Relaxed point defects in Ba2GdCu2CoO7 (Pmmm)

Each is one defect in a periodic cell, named by the atoms that it adds and removes. Nearby atoms may have rearranged, and its site needn't be the most stable one. Unless it was free, the lattice is the bulk crystal's, which may come from another functional.

One interstitial O atom (Ba8Co4Cu8Gd4O29), relaxed in r2SCAN+U with the lattice free:
53
Lattice="-7.7497 0 0 0 7.8437 0 0 -19.6093 -11.6868" pbc="T T T"
Gd -7.747 -11.769 -11.679
O -7.747 -13.734 -10.279
O -3.872 -9.808 -10.291
O -5.816 -15.691 -10.241
O -1.928 -15.691 -10.241
O -3.872 -13.731 -10.199
O -5.813 -11.772 -10.221
O -1.932 -11.772 -10.221
O -7.747 -9.81 -10.182
Cu -5.821 -13.731 -10.066
Cu -1.923 -13.731 -10.066
Cu -5.801 -9.81 -10.068
Cu -1.944 -9.81 -10.069
Ba -3.872 -7.821 -8.074
Ba -3.872 -11.794 -8.038
Ba -7.747 -11.683 -7.965
Ba -7.747 -7.916 -8.039
O -5.59 -9.815 -7.638
O -2.155 -9.814 -7.638
O -5.969 -5.91 -7.645
O -1.776 -5.91 -7.645
O -7.747 -9.742 -5.852
Co -5.862 -9.686 -5.852
Co -1.882 -9.686 -5.853
O -5.525 -7.669 -5.853
O -2.219 -7.669 -5.852
Co -5.813 -5.899 -5.853
Co -1.931 -5.899 -5.852
O -5.62 -4.151 -5.853
O -2.125 -4.151 -5.853
O -5.969 -5.91 -4.06
O -1.776 -5.91 -4.06
O -5.59 -1.971 -4.067
O -2.155 -1.971 -4.067
Ba -3.873 -3.95 -3.667
Ba -7.747 -3.839 -3.74
Ba -7.747 -0.072 -3.666
Ba -3.872 0.023 -3.631
Cu -5.801 -1.966 -1.637
Cu -1.944 -1.966 -1.637
Cu -5.821 1.957 -1.639
Cu -1.923 1.957 -1.639
O -7.747 -1.967 -1.523
O -5.817 -0.004 -1.464
O -1.928 -0.004 -1.464
O -3.872 1.957 -1.506
O -5.813 3.915 -1.484
O -1.932 3.915 -1.484
O -3.872 -1.964 -1.414
O -7.747 1.953 -1.426
Gd -7.747 3.918 -0.026
Gd -3.872 3.916 -0.018
Gd -3.872 7.838 0
